Relaxed point defects in HoWO4Cl (C2/m)

Each is one defect in a periodic cell, named by the atoms that it adds and removes. Nearby atoms may have rearranged, and its site needn't be the most stable one. Unless it was free, the lattice is the bulk crystal's, which may come from another functional.

Ho in place of one O atom (Cl8Ho9O31W8, charge +1, atomic moments summing to 1.8 μB), loosely relaxed in r2SCAN:
56
Lattice="2.0876 -7.2096 -6.4973 2.0876 7.2096 -6.4973 10.2236 0 0.0331" pbc="T T T"
Ho 6.272 -0.153 -12.145
O 8.419 0.053 -11.576
Cl 13.813 0.318 -11.284
W 10.163 0.118 -11.24
Ho 4.165 -1.719 -9.638
O 10.438 0.2 -9.512
O 5.013 3.519 -9.526
W 6.46 -0.121 -8.267
W 11.47 -3.498 -8.21
O 8.241 -0.234 -8.151
Cl 7.795 3.559 -8.1
W 11.513 3.698 -8.134
Cl 7.845 -3.748 -8.023
O 3.016 -3.262 -7.984
Cl 2.663 -0.07 -7.993
O 5.329 -1.571 -7.731
O 5.449 1.239 -7.669
O 5.517 -5.987 -7.529
O 10.746 -4.976 -7.519
O 10.527 -2.161 -7.459
O 10.574 2.305 -7.539
O 10.511 5.047 -7.502
O 2.902 3.612 -7.352
O 5.42 5.701 -7.356
Ho 5.247 -3.795 -7.292
Ho 10.181 0.085 -7.28
Ho 5.245 3.41 -7.261
Ho 9.168 3.719 -5.774
Ho 9.262 -3.501 -5.723
Ho 4.257 0.008 -5.729
O 8.925 -5.73 -5.567
O 3.875 -4.999 -5.584
O 8.844 1.463 -5.578
O 4.211 2.225 -5.551
O 11.497 -3.593 -5.357
O 3.756 -2.196 -5.42
O 9.057 -1.255 -5.432
O 9.012 5.953 -5.425
O 6.387 -0.052 -5.155
O 11.285 3.85 -5.094
Cl 6.664 -3.48 -4.964
Cl 1.65 0.809 -5.005
W 2.8 3.289 -4.975
Cl 6.626 3.852 -4.988
O 3.461 5.092 -4.998
W 2.944 -3.649 -4.792
W 8.088 0.082 -4.712
O 4.121 -0.224 -3.471
O 9.507 -3.501 -3.396
O 9.16 3.752 -3.448
O 2.913 3.41 -3.087
O 8.248 0.161 -2.961
W 4.255 -0.201 -1.715
Cl 0.599 -0.16 -1.388
O 5.966 -0.145 -1.244
Ho 8.149 0.068 -0.73

Ho in place of one O atom (Cl8Ho9O31W8, charge +3), loosely relaxed in r2SCAN:
56
Lattice="2.0876 -7.2096 -6.4973 2.0876 7.2096 -6.4973 10.2236 0 0.0331" pbc="T T T"
Ho 6.053 -0.069 -12.406
Cl 13.799 -0.017 -11.523
O 8.278 0.411 -11.548
W 10.079 0.093 -11.318
O 6.149 0.198 -9.889
Ho 7.678 1.93 -9.881
O 5.655 3.052 -9.74
O 10.154 0.246 -9.567
O 5.039 -3.66 -9.512
W 11.505 3.667 -8.216
W 11.545 -3.607 -8.122
Cl 2.605 -0.177 -8.075
W 6.212 -0.017 -8.102
Cl 7.805 -3.632 -7.979
O 7.972 0.442 -7.982
Cl 7.85 3.771 -7.984
O 3.022 3.654 -7.855
O 10.56 -4.975 -7.552
O 5.391 -1.497 -7.571
O 10.613 2.246 -7.572
O 5.321 -5.898 -7.486
O 5.22 1.341 -7.53
O 5.439 5.794 -7.531
O 2.946 -3.754 -7.377
O 10.605 -2.243 -7.418
O 10.579 5.011 -7.444
Ho 5.203 -3.665 -7.326
Ho 10.292 0.037 -7.224
Ho 5.125 3.575 -7.202
Ho 9.36 -3.547 -5.73
Ho 3.992 -0.045 -5.741
O 8.877 -1.312 -5.591
O 6.343 0 -5.638
Ho 9.311 3.64 -5.625
O 8.952 -5.776 -5.484
O 8.944 1.406 -5.508
O 3.817 2.216 -5.497
O 3.871 4.984 -5.473
O 3.915 -2.3 -5.435
O 8.797 5.826 -5.41
O 11.5 3.599 -5.315
O 11.47 -3.883 -5.157
Cl 6.624 3.493 -4.968
W 2.986 -3.714 -4.887
Cl 6.641 -3.482 -4.93
W 7.964 0.048 -4.862
Cl 11.678 0.011 -4.94
W 2.941 3.596 -4.772
O 9.231 -3.475 -3.466
O 4.258 0.004 -3.489
O 9.505 3.653 -3.382
O 7.89 -0.014 -3.104
W 4.225 -0.005 -1.731
Cl 10.742 -0.013 -1.634
O 5.862 0.024 -1.047
Ho 8.146 0.014 -0.827

Ho in place of one O atom (Cl8Ho9O31W8, charge +5), loosely relaxed in r2SCAN:
56
Lattice="2.0876 -7.2096 -6.4973 2.0876 7.2096 -6.4973 10.2236 0 0.0331" pbc="T T T"
Ho 6.345 -0.031 -12.462
O 8.434 -0.014 -11.647
Cl 3.875 0.099 -11.221
W 10.163 0.056 -11.212
O 11.577 -3.109 -9.689
Ho 3.389 -2.049 -9.646
O 4.931 3.52 -9.598
O 10.32 0.149 -9.465
O 5.3 -1.536 -8.187
Cl 7.859 3.746 -8.091
W 11.533 3.691 -8.136
Cl 7.808 -3.548 -7.987
O 8.065 -0.21 -7.995
O 5.639 1.335 -8.049
W 11.466 -3.485 -7.934
Cl 2.644 -0.025 -7.935
O 3.073 -3.343 -7.773
O 10.558 -4.974 -7.657
O 5.573 -5.937 -7.555
W 6.355 -0.187 -7.623
O 10.584 5.075 -7.527
O 5.488 5.769 -7.51
O 10.579 2.348 -7.409
Ho 5.32 3.516 -7.37
O 2.939 3.649 -7.385
O 10.484 -2.141 -7.266
Ho 10.179 0.124 -7.261
Ho 5.323 -3.775 -7.233
Ho 9.208 3.703 -5.793
O 6.231 -0.148 -5.739
O 4.046 2.14 -5.659
O 3.979 -5.019 -5.551
O 11.546 -3.749 -5.574
Ho 9.185 -3.561 -5.623
O 8.989 -5.783 -5.456
O 8.819 1.39 -5.519
O 3.786 -2.226 -5.425
Ho 3.701 -0.028 -5.407
O 3.989 4.992 -5.379
O 8.887 -1.274 -5.268
O 9.088 5.885 -5.301
W 3.039 3.537 -5.062
O 11.481 3.999 -5.142
Cl 6.704 3.43 -4.974
Cl 6.604 -3.425 -4.929
W 2.956 -3.703 -4.849
Cl 11.541 0.566 -4.799
W 7.907 0.08 -4.742
O 9.527 -3.575 -3.392
O 4.503 -0.095 -3.44
O 2.973 3.549 -3.267
O 7.917 0.165 -3.01
W 4.432 -0.124 -1.678
Cl 0.568 0.017 -1.54
O 6.06 -0.115 -1.019
Ho 8.232 0.064 -0.671

Ho in place of one O atom (Cl8Ho9O31W8, charge -1), loosely relaxed in r2SCAN:
56
Lattice="2.0876 -7.2096 -6.4973 2.0876 7.2096 -6.4973 10.2236 0 0.0331" pbc="T T T"
Ho 6.154 -0.119 -12.235
O 8.407 0.11 -11.69
Cl 13.775 -0.276 -11.469
W 10.134 -0.006 -11.279
O 6.386 -0.059 -10.035
Ho 6.753 2.165 -9.817
O 5.113 -3.669 -9.501
O 10.29 -0.03 -9.526
O 5.246 3.858 -9.467
W 11.437 -3.637 -8.226
W 11.483 3.604 -8.221
W 6.544 -0.087 -8.136
Cl 2.685 0.312 -8.07
Cl 7.886 3.939 -8.03
Cl 7.7 -3.251 -7.902
O 2.908 -3.773 -7.787
O 5.75 1.605 -7.784
O 2.958 3.591 -7.754
O 10.39 -5.016 -7.713
O 8.27 -0.009 -7.676
O 5.176 -1.248 -7.645
O 5.421 -5.722 -7.473
O 10.502 2.264 -7.51
O 10.643 5.022 -7.52
O 10.656 -2.215 -7.428
O 5.411 5.924 -7.421
Ho 5.131 3.644 -7.261
Ho 5.01 -3.438 -7.17
Ho 10.395 0.01 -7.217
Ho 4.123 -0.145 -5.802
Ho 9.331 -3.641 -5.748
Ho 9.301 3.583 -5.707
O 3.885 -2.254 -5.595
O 8.987 -5.848 -5.486
O 6.374 -0.032 -5.531
O 3.838 2.135 -5.484
O 3.868 4.898 -5.478
O 8.87 5.796 -5.541
O 11.415 -4.079 -5.437
O 8.939 -1.447 -5.383
O 9.031 1.359 -5.412
O 11.469 3.518 -5.24
Cl 6.651 3.481 -4.989
Cl 11.74 -0.154 -4.924
Cl 6.591 -3.809 -4.843
W 2.794 -3.583 -4.782
W 8.028 -0.019 -4.823
W 2.952 3.516 -4.756
O 9.314 -3.608 -3.485
O 4.18 0.034 -3.457
O 9.27 3.727 -3.486
O 7.956 -0.034 -3.065
W 4.213 0.095 -1.692
Cl 0.53 0.099 -1.565
O 5.914 0.102 -1.177
Ho 8.135 0.017 -0.758

Ho in place of one O atom (Cl8Ho9O31W8, charge +2, atomic moments summing to 0.9 μB), loosely relaxed in r2SCAN:
56
Lattice="2.0876 -7.2096 -6.4973 2.0876 7.2096 -6.4973 10.2236 0 0.0331" pbc="T T T"
Ho 6.29 -0.034 -12.223
O 8.416 0.077 -11.596
W 10.167 0.12 -11.264
Cl 13.828 0.31 -11.286
Ho 4.147 -1.578 -9.486
O 10.456 0.165 -9.541
O 4.997 3.532 -9.512
W 11.513 -3.477 -8.234
O 8.249 -0.222 -8.205
W 6.479 -0.097 -8.212
Cl 7.807 3.554 -8.104
W 11.563 3.725 -8.114
Cl 7.792 -3.716 -7.983
O 3.06 -3.189 -7.975
Cl 2.691 0.075 -8.038
O 5.332 -1.546 -7.652
O 10.815 -4.977 -7.576
O 5.474 1.26 -7.586
O 10.659 2.281 -7.613
O 5.453 -5.94 -7.503
O 10.534 -2.172 -7.484
O 10.51 5.02 -7.439
O 5.449 5.735 -7.364
Ho 10.196 0.079 -7.289
Ho 5.278 3.43 -7.297
O 2.965 3.695 -7.325
Ho 5.269 -3.741 -7.102
Ho 9.139 3.699 -5.795
Ho 9.271 -3.496 -5.695
Ho 4.194 -0.049 -5.713
O 8.964 -5.737 -5.582
O 3.862 -5.006 -5.554
O 8.836 1.45 -5.616
O 8.933 -1.288 -5.484
O 4.04 2.193 -5.529
O 8.979 5.934 -5.455
O 11.508 -3.573 -5.372
O 3.854 -2.268 -5.425
O 11.336 3.497 -5.23
O 6.336 -0.019 -5.142
Cl 11.756 0.24 -5.01
Cl 6.573 3.78 -4.972
O 3.395 5.156 -5.033
Cl 6.684 -3.568 -4.861
W 2.861 3.428 -4.932
W 2.933 -3.649 -4.773
W 8.051 0.082 -4.737
O 4.093 -0.175 -3.463
O 9.245 3.813 -3.481
O 9.561 -3.424 -3.373
O 2.883 3.431 -3.138
O 8.238 0.138 -2.986
W 4.239 -0.136 -1.712
Cl 0.595 -0.205 -1.41
O 5.949 -0.075 -1.257
Ho 8.145 0.073 -0.768

Ho in place of one O atom (Cl8Ho9O31W8, charge +4, atomic moments summing to 0.8 μB), loosely relaxed in r2SCAN:
56
Lattice="2.0876 -7.2096 -6.4973 2.0876 7.2096 -6.4973 10.2236 0 0.0331" pbc="T T T"
Ho 6.196 -0.258 -12.385
O 10.998 -1.291 -11.709
O 8.285 0.398 -11.677
Cl 3.93 0.88 -11.687
W 10.11 0.209 -11.425
O 5.809 2.723 -10.072
O 11.662 -3.411 -9.859
O 6.299 -0.025 -9.873
Ho 7.853 1.753 -9.788
O 10.009 0.57 -9.681
O 4.97 -3.828 -9.518
W 11.47 3.736 -8.158
W 11.553 -3.5 -8.116
Cl 12.772 -0.341 -8.1
W 6.24 -0.126 -8.079
Cl 7.788 -3.361 -7.988
Cl 7.745 3.724 -7.995
O 8.004 0.338 -7.879
O 2.988 3.609 -7.809
O 10.58 -4.907 -7.687
O 5.283 1.304 -7.681
O 5.344 -5.973 -7.573
O 10.582 2.283 -7.599
O 5.251 -1.511 -7.508
O 5.421 5.713 -7.473
Ho 5.251 -3.7 -7.381
O 10.535 -2.201 -7.393
O 2.917 -3.851 -7.257
O 10.501 5.04 -7.317
Ho 10.277 0.081 -7.219
Ho 5.094 3.473 -7.114
Ho 9.323 -3.421 -5.663
Ho 3.966 -0.195 -5.738
O 6.298 0.014 -5.654
O 9.06 -5.717 -5.615
Ho 9.269 3.726 -5.62
O 8.873 -1.214 -5.525
O 8.87 1.506 -5.47
O 3.863 2.109 -5.542
O 3.878 -2.41 -5.371
O 3.763 4.869 -5.407
O 11.457 3.479 -5.328
W 2.93 -3.887 -5.07
Cl 6.616 -3.591 -4.951
O 11.411 -3.49 -5.019
W 7.91 0.132 -4.852
Cl 11.674 0.125 -4.945
Cl 6.604 3.633 -4.92
W 2.89 3.421 -4.779
O 4.324 -0.154 -3.466
O 9.168 -3.364 -3.401
O 7.811 0.069 -3.089
W 4.248 -0.121 -1.713
Cl 10.742 -0.322 -1.599
O 5.864 -0.059 -0.929
Ho 8.175 0.094 -0.908

Ho in place of one Cl atom (Cl7Ho9O32W8, charge +2), loosely relaxed in r2SCAN:
56
Lattice="2.0876 -7.2096 -6.4973 2.0876 7.2096 -6.4973 10.2236 0 0.0331" pbc="T T T"
Ho 6.305 -0.133 -12.154
O 8.432 0.003 -11.426
Cl 13.629 0.175 -11.268
W 10.186 0.038 -11.179
O 5.783 -0.645 -9.962
O 11.439 -3.356 -9.901
O 4.982 -3.682 -9.496
Ho 3.832 -1.767 -9.489
O 10.63 0.025 -9.454
O 4.929 3.514 -9.442
W 6.259 -0.129 -8.239
W 11.484 3.619 -8.202
W 11.432 -3.522 -8.148
O 8.014 0.106 -8.059
Cl 7.606 -3.12 -7.955
Cl 7.762 3.668 -8.02
O 2.971 -3.293 -7.822
O 10.487 -4.93 -7.553
O 4.822 -1.306 -7.593
O 2.894 3.41 -7.581
O 10.531 -2.127 -7.513
O 5.398 1.272 -7.5
O 10.51 2.263 -7.546
O 10.629 5.029 -7.481
O 5.552 -5.823 -7.395
O 5.517 5.834 -7.398
Ho 10.017 0.084 -7.325
Ho 5.198 3.535 -7.15
Ho 5.156 -3.671 -7.043
Ho 9.205 3.654 -5.782
Ho 9.216 -3.553 -5.713
O 3.888 4.859 -5.676
Ho 4.271 -0.012 -5.642
O 8.861 -5.78 -5.514
O 9.018 -1.315 -5.465
Cl 11.878 0.143 -5.47
O 8.927 1.413 -5.512
O 8.934 5.892 -5.507
O 3.813 -5.049 -5.422
O 11.475 -3.607 -5.395
O 4.098 2.189 -5.385
O 3.85 -2.294 -5.309
O 6.43 -0.117 -5.281
O 11.418 3.803 -5.114
W 2.945 3.517 -4.851
Cl 6.714 3.623 -4.858
Cl 6.649 -3.614 -4.846
W 2.887 -3.67 -4.7
W 8.1 0.027 -4.714
O 9.422 -3.565 -3.47
O 4.077 -0.025 -3.451
O 8.217 0.047 -2.962
W 4.269 -0.008 -1.698
Cl 0.604 0.111 -1.367
O 5.985 0.009 -1.286
Ho 8.137 0.028 -0.743

Ho in place of one Cl atom (Cl7Ho9O32W8, charge +4), loosely relaxed in r2SCAN:
56
Lattice="2.0876 -7.2096 -6.4973 2.0876 7.2096 -6.4973 10.2236 0 0.0331" pbc="T T T"
Ho 6.388 0.063 -12.246
O 8.518 -0.042 -11.521
Cl 13.763 0.044 -11.161
W 10.24 -0.054 -11.146
O 6.161 0.105 -10.025
O 5.004 -3.333 -9.758
O 11.493 -3.334 -9.71
Ho 3.154 -2.134 -9.716
O 4.821 3.585 -9.52
O 10.594 -0.106 -9.393
W 6.184 -0.026 -8.285
W 11.52 3.582 -8.168
Cl 7.781 3.506 -8.117
Cl 7.649 -3.465 -7.979
W 11.386 -3.584 -7.921
O 2.979 -3.269 -7.76
O 5.025 -1.35 -7.756
O 7.865 -0.152 -7.759
O 10.552 4.953 -7.569
O 10.416 -5.018 -7.53
O 5.352 1.359 -7.51
O 10.555 2.22 -7.52
O 5.549 5.876 -7.494
O 5.503 -5.788 -7.391
O 10.387 -2.205 -7.447
Ho 9.968 0.027 -7.275
O 2.89 3.523 -7.33
Ho 5.289 3.64 -7.286
Ho 5.215 -3.595 -7.048
Ho 9.154 3.566 -5.853
Ho 9.119 -3.609 -5.66
O 11.493 -3.629 -5.599
Ho 4.272 -0.01 -5.61
O 3.829 -4.939 -5.454
Cl 11.877 0.022 -5.503
O 8.932 1.362 -5.493
O 3.994 5.014 -5.544
O 8.956 -5.856 -5.397
O 3.875 -2.233 -5.354
O 8.982 -1.376 -5.359
O 3.975 2.187 -5.378
O 9.042 5.8 -5.446
O 6.39 -0.13 -5.241
W 3.007 3.626 -5.051
O 11.392 3.916 -5.122
Cl 6.698 3.594 -4.948
W 2.867 -3.591 -4.777
Cl 6.62 -3.601 -4.811
W 8.067 -0.004 -4.675
O 4.137 0.091 -3.458
O 9.574 -3.664 -3.421
O 8.176 0.043 -2.929
W 4.31 0.072 -1.707
Cl 0.576 0.104 -1.37
O 6.001 0.029 -1.22
Ho 8.161 -0.035 -0.708

Ho in place of one Cl atom (Cl7Ho9O32W8, charge +3, atomic moments summing to 0.9 μB), loosely relaxed in r2SCAN:
56
Lattice="2.0876 -7.2096 -6.4973 2.0876 7.2096 -6.4973 10.2236 0 0.0331" pbc="T T T"
Ho 6.399 0.044 -12.225
O 8.539 -0.072 -11.461
Cl 13.778 0.104 -11.174
W 10.266 -0.067 -11.106
O 6.162 0.151 -9.997
O 11.363 -3.404 -9.776
Ho 13.276 -2.128 -9.825
O 4.878 -3.263 -9.647
O 4.887 3.573 -9.556
O 10.673 -0.129 -9.361
W 6.213 0.042 -8.255
W 11.545 3.568 -8.158
Cl 7.801 3.517 -8.122
W 11.317 -3.588 -7.983
Cl 7.677 -3.49 -8.036
O 2.879 -3.207 -7.829
O 5.118 -1.284 -7.653
O 7.906 -0.066 -7.747
O 10.586 4.951 -7.562
O 10.409 -5.039 -7.481
O 10.345 -2.203 -7.479
O 5.355 1.409 -7.479
O 10.588 2.196 -7.511
O 5.59 5.883 -7.454
O 5.547 -5.798 -7.418
O 2.947 3.5 -7.406
Ho 5.159 -3.584 -7.279
Ho 5.255 3.68 -7.297
Ho 10.004 0.026 -7.242
Ho 9.177 3.55 -5.834
Ho 9.101 -3.616 -5.664
O 3.782 -4.954 -5.556
O 11.458 -3.598 -5.565
Ho 4.283 -0.022 -5.607
O 3.923 5.07 -5.569
O 8.974 1.36 -5.451
O 8.936 -5.851 -5.35
O 3.849 -2.239 -5.419
O 8.968 -1.38 -5.368
Cl 11.868 -0.073 -5.45
O 9.101 5.796 -5.389
O 3.892 2.097 -5.265
O 6.41 -0.062 -5.194
O 11.311 3.899 -5.109
W 3.001 3.616 -5.022
Cl 6.671 3.6 -4.987
Cl 6.565 -3.59 -4.934
W 2.866 -3.602 -4.823
W 8.09 0 -4.648
O 9.535 -3.668 -3.418
O 4.207 -0.01 -3.434
O 8.214 0.021 -2.902
W 4.369 0.052 -1.688
Cl 0.61 0.107 -1.387
O 6.056 0.007 -1.164
Ho 8.217 -0.053 -0.675

Ho in place of one W atom (Cl8Ho9O32W7, charge -3), loosely relaxed in r2SCAN:
56
Lattice="2.0876 -7.2096 -6.4973 2.0876 7.2096 -6.4973 10.2236 0 0.0331" pbc="T T T"
Ho 6.271 0.001 -12.209
O 8.538 -0.003 -12.018
Cl 13.795 -0.003 -11.569
W 10.149 -0.003 -11.318
O 6.452 0.003 -10.231
O 5.092 -3.397 -9.488
O 10.031 -0.004 -9.547
O 5.09 3.395 -9.487
W 11.439 -3.553 -8.207
Ho 6.531 -0.002 -8.187
Cl 12.855 0.016 -8.224
W 11.439 3.55 -8.208
Cl 7.781 -3.398 -8.004
Cl 7.782 3.414 -8.004
O 2.914 -3.579 -7.768
O 2.915 3.58 -7.769
O 5.518 -5.775 -7.635
O 10.542 -4.982 -7.601
O 10.551 4.985 -7.608
O 5.515 5.777 -7.641
O 10.548 -2.223 -7.395
O 10.542 2.227 -7.39
O 5.249 -1.415 -7.268
O 5.259 1.416 -7.264
Ho 5.116 -3.475 -7.208
Ho 10.368 0.001 -7.236
Ho 5.118 3.476 -7.209
O 8.309 0.002 -6.996
Ho 4.239 0.002 -5.897
Ho 9.21 -3.583 -5.718
Ho 9.21 3.578 -5.718
O 3.819 -4.965 -5.605
O 3.82 4.967 -5.606
O 8.975 -5.824 -5.49
O 8.976 5.819 -5.492
O 3.683 -2.236 -5.309
O 3.68 2.238 -5.315
O 11.391 -3.707 -5.225
O 11.391 3.712 -5.224
O 9.048 -1.542 -5.105
O 6.355 -0.006 -5.123
O 9.047 1.539 -5.101
Cl 11.787 -0.003 -5.024
Cl 6.589 -3.742 -4.933
W 8.107 -0.002 -4.861
Cl 6.588 3.736 -4.931
W 2.876 -3.702 -4.743
W 2.876 3.704 -4.744
O 9.235 -3.831 -3.452
O 4.185 0.007 -3.527
O 9.235 3.826 -3.451
O 8.144 -0.003 -3.065
W 4.297 0.002 -1.78
Cl 0.598 0.011 -1.649
O 6.029 0.001 -1.323
Ho 8.207 0 -0.886

Ho in place of one W atom (Cl8Ho9O32W7, charge -2, atomic moments summing to 0.8 μB), loosely relaxed in r2SCAN:
56
Lattice="2.0876 -7.2096 -6.4973 2.0876 7.2096 -6.4973 10.2236 0 0.0331" pbc="T T T"
Ho 6.237 -0.001 -12.509
O 8.409 -0.004 -11.84
Cl 13.9 -0.002 -11.505
W 10.098 -0.001 -11.28
O 6.398 0.006 -10.336
O 5.129 -3.402 -9.515
O 10.066 0 -9.513
O 5.129 3.391 -9.515
W 11.434 -3.561 -8.192
Cl 12.865 0.013 -8.205
W 11.437 3.567 -8.194
Ho 6.586 -0.009 -8.14
Cl 7.789 -3.419 -8.006
Cl 7.791 3.451 -8.005
O 2.919 -3.586 -7.781
O 2.922 3.591 -7.782
O 5.478 -5.813 -7.644
O 10.546 -4.989 -7.557
O 10.557 5 -7.563
O 5.473 5.812 -7.645
O 10.556 -2.223 -7.378
O 10.552 2.234 -7.377
O 5.288 -1.402 -7.31
O 5.301 1.397 -7.309
Ho 5.124 -3.462 -7.23
Ho 10.396 0.006 -7.176
Ho 5.127 3.456 -7.231
O 8.327 -0.001 -7.01
Ho 4.244 -0.001 -5.926
Ho 9.211 -3.578 -5.699
Ho 9.211 3.575 -5.697
O 3.811 -4.999 -5.631
O 3.815 4.999 -5.625
O 8.946 -5.838 -5.46
O 8.944 5.834 -5.458
O 3.713 -2.254 -5.363
O 3.709 2.251 -5.372
O 11.402 -3.709 -5.212
O 6.365 -0.005 -5.156
O 11.402 3.714 -5.212
O 9.051 -1.523 -5.081
O 9.058 1.518 -5.087
Cl 11.824 -0.005 -4.981
Cl 6.575 -3.749 -4.948
Cl 6.575 3.73 -4.946
W 2.895 -3.709 -4.77
W 8.101 -0.001 -4.812
W 2.895 3.706 -4.771
O 4.24 0.001 -3.561
O 9.215 -3.804 -3.437
O 9.212 3.804 -3.435
O 8.071 0.005 -3.02
W 4.296 -0.002 -1.816
Cl 10.766 0.012 -1.676
O 5.981 -0.002 -1.225
Ho 8.167 0.004 -0.831

W in place of one O atom (Cl8Ho8O31W9, charge +2), loosely relaxed in r2SCAN:
56
Lattice="2.0876 -7.2096 -6.4973 2.0876 7.2096 -6.4973 10.2236 0 0.0331" pbc="T T T"
Ho 6.143 0.044 -12.43
O 8.351 -0.067 -11.689
Cl 13.847 -0.269 -11.493
W 10.072 -0.173 -11.238
O 6.203 0.73 -10.231
W 6.605 2.675 -10.217
O 4.968 -3.424 -9.526
O 10.205 -0.269 -9.483
W 6.389 0.394 -8.356
W 11.478 3.476 -8.169
W 11.547 -3.809 -8.104
Cl 7.75 3.633 -8.092
O 5.608 -1.155 -8.028
Cl 2.66 0.148 -7.999
Cl 7.823 -3.593 -7.855
O 8.07 0.272 -7.869
O 2.979 3.57 -7.763
O 10.588 4.896 -7.558
O 10.473 -5.092 -7.454
O 10.668 -2.388 -7.503
O 5.413 -5.659 -7.394
Ho 5.259 -3.352 -7.357
O 10.523 2.131 -7.414
O 2.947 -3.716 -7.298
O 5.417 1.501 -7.291
Ho 10.288 -0.128 -7.236
Ho 5.113 3.78 -7.206
O 4.216 -2.152 -5.738
Ho 4.16 0.089 -5.726
Ho 9.431 -3.79 -5.643
Ho 9.265 3.445 -5.645
O 3.909 5.047 -5.564
O 8.881 5.694 -5.558
O 8.874 -1.564 -5.537
O 8.867 -5.949 -5.35
O 8.993 1.209 -5.398
O 3.703 2.288 -5.353
O 6.358 -0.14 -5.295
O 11.436 3.65 -5.325
O 11.516 -4.067 -5.148
W 2.974 -3.416 -5.08
Cl 11.805 -0.706 -4.957
Cl 6.64 3.54 -4.952
W 2.883 3.748 -4.789
Cl 6.524 -3.822 -4.711
W 8.04 -0.177 -4.746
O 4.149 0.254 -3.472
O 9.251 -3.757 -3.423
O 9.511 3.413 -3.365
O 3.228 -3.269 -3.09
O 8.089 -0.24 -2.99
W 4.236 0.206 -1.718
Cl 10.749 0.307 -1.621
O 5.925 0.089 -1.213
O 3.32 -1.205 -1.076
Ho 8.125 -0.131 -0.735

W in place of one O atom (Cl8Ho8O31W9, charge +4), loosely relaxed in r2SCAN:
56
Lattice="2.0876 -7.2096 -6.4973 2.0876 7.2096 -6.4973 10.2236 0 0.0331" pbc="T T T"
Ho 6.015 0.135 -12.364
Cl 13.821 -0.442 -11.473
W 9.955 0.263 -11.147
Cl 8.433 1.972 -10.968
O 6.333 -0.056 -10.14
Cl 8.349 -2.604 -10.026
O 5.476 3.693 -9.602
O 5.396 -3.613 -9.538
O 10.278 -0.065 -9.486
W 6.411 -0.008 -8.366
W 11.441 -3.549 -8.268
W 11.252 3.664 -8.343
Cl 2.669 0.117 -8.082
O 2.775 3.713 -8.087
O 2.938 -3.463 -7.934
O 8.099 0.076 -7.842
O 5.45 1.366 -7.682
O 5.581 -1.419 -7.648
Ho 4.833 3.468 -7.586
O 5.337 -5.879 -7.492
O 10.534 -2.226 -7.476
O 10.515 2.274 -7.489
O 10.395 4.973 -7.458
O 5.732 5.726 -7.509
O 10.692 -4.945 -7.436
Cl 7.627 -3.878 -7.432
Ho 5.038 -3.582 -7.347
Ho 10.305 0.004 -7.167
Cl 7.456 3.623 -7.076
Ho 4.161 0.049 -5.861
Ho 9.436 -3.613 -5.671
O 3.652 -4.892 -5.639
O 4.039 -2.201 -5.629
O 3.985 2.327 -5.564
Ho 9.625 3.552 -5.599
O 4.332 4.992 -5.629
O 8.46 5.814 -5.581
O 9.174 -6.006 -5.504
O 8.875 -1.407 -5.49
W 6.569 5.372 -5.542
O 9 1.403 -5.444
O 6.351 0.09 -5.312
O 11.763 3.68 -5.237
O 11.498 -3.364 -5.05
Cl 11.796 -0.033 -4.967
W 3.013 -3.443 -4.823
W 8.041 0.019 -4.777
W 3.221 3.732 -4.778
O 8.813 -3.589 -3.574
O 4.123 0.068 -3.554
O 9.131 3.633 -3.527
O 8.105 -0.015 -3.021
W 4.252 0.067 -1.812
Cl 0.562 -0.115 -1.626
O 5.943 0.188 -1.354
Ho 8.16 0.054 -0.774

W in place of one O atom (Cl8Ho8O31W9, charge -2), loosely relaxed in r2SCAN:
56
Lattice="2.0876 -7.2096 -6.4973 2.0876 7.2096 -6.4973 10.2236 0 0.0331" pbc="T T T"
Ho 6.209 -0.031 -12.323
O 8.443 0.057 -11.717
Cl 13.794 -0.264 -11.504
W 10.146 -0.112 -11.274
W 6.727 2.239 -10.254
O 6.149 0.213 -10.142
O 5.139 -3.303 -9.545
O 10.207 -0.268 -9.517
W 6.337 0.473 -8.261
W 11.548 -3.746 -8.207
Cl 7.942 3.783 -8.202
Cl 12.79 0.172 -8.079
W 11.51 3.424 -8.139
O 3.045 -3.815 -7.87
Cl 7.866 -3.445 -7.841
O 5.327 -1.063 -7.728
O 8.047 0.245 -7.749
Ho 5.229 3.674 -7.7
O 5.48 -5.628 -7.554
O 10.546 -5.108 -7.572
O 2.957 3.322 -7.611
O 10.719 4.897 -7.521
O 10.766 -2.332 -7.423
O 10.445 2.138 -7.431
O 5.565 5.991 -7.431
Ho 5.164 -3.258 -7.299
Ho 10.214 -0.125 -7.261
O 5.366 1.509 -7.075
Ho 4.157 -0.044 -5.827
Ho 9.251 3.496 -5.717
Ho 9.591 -3.754 -5.645
O 3.955 -2.285 -5.646
O 3.874 4.931 -5.622
O 8.926 5.751 -5.622
O 8.952 -1.53 -5.529
O 8.977 -5.893 -5.351
O 11.634 -4.111 -5.306
O 8.87 1.298 -5.345
O 6.351 -0.235 -5.15
O 11.413 3.579 -5.234
O 3.651 2.083 -5.132
Cl 6.632 3.673 -5.136
Cl 11.676 -0.174 -5.03
Cl 6.494 -3.783 -4.875
W 2.923 3.644 -4.783
W 8.056 -0.181 -4.731
W 2.957 -3.438 -4.482
O 4.189 0.008 -3.465
O 9.262 3.578 -3.461
O 9.365 -3.763 -3.408
O 2.4 -2.589 -2.982
O 8.183 -0.277 -2.978
W 4.297 0.173 -1.719
Cl 0.599 0.09 -1.594
O 6.019 0.184 -1.229
Ho 8.198 -0.108 -0.74
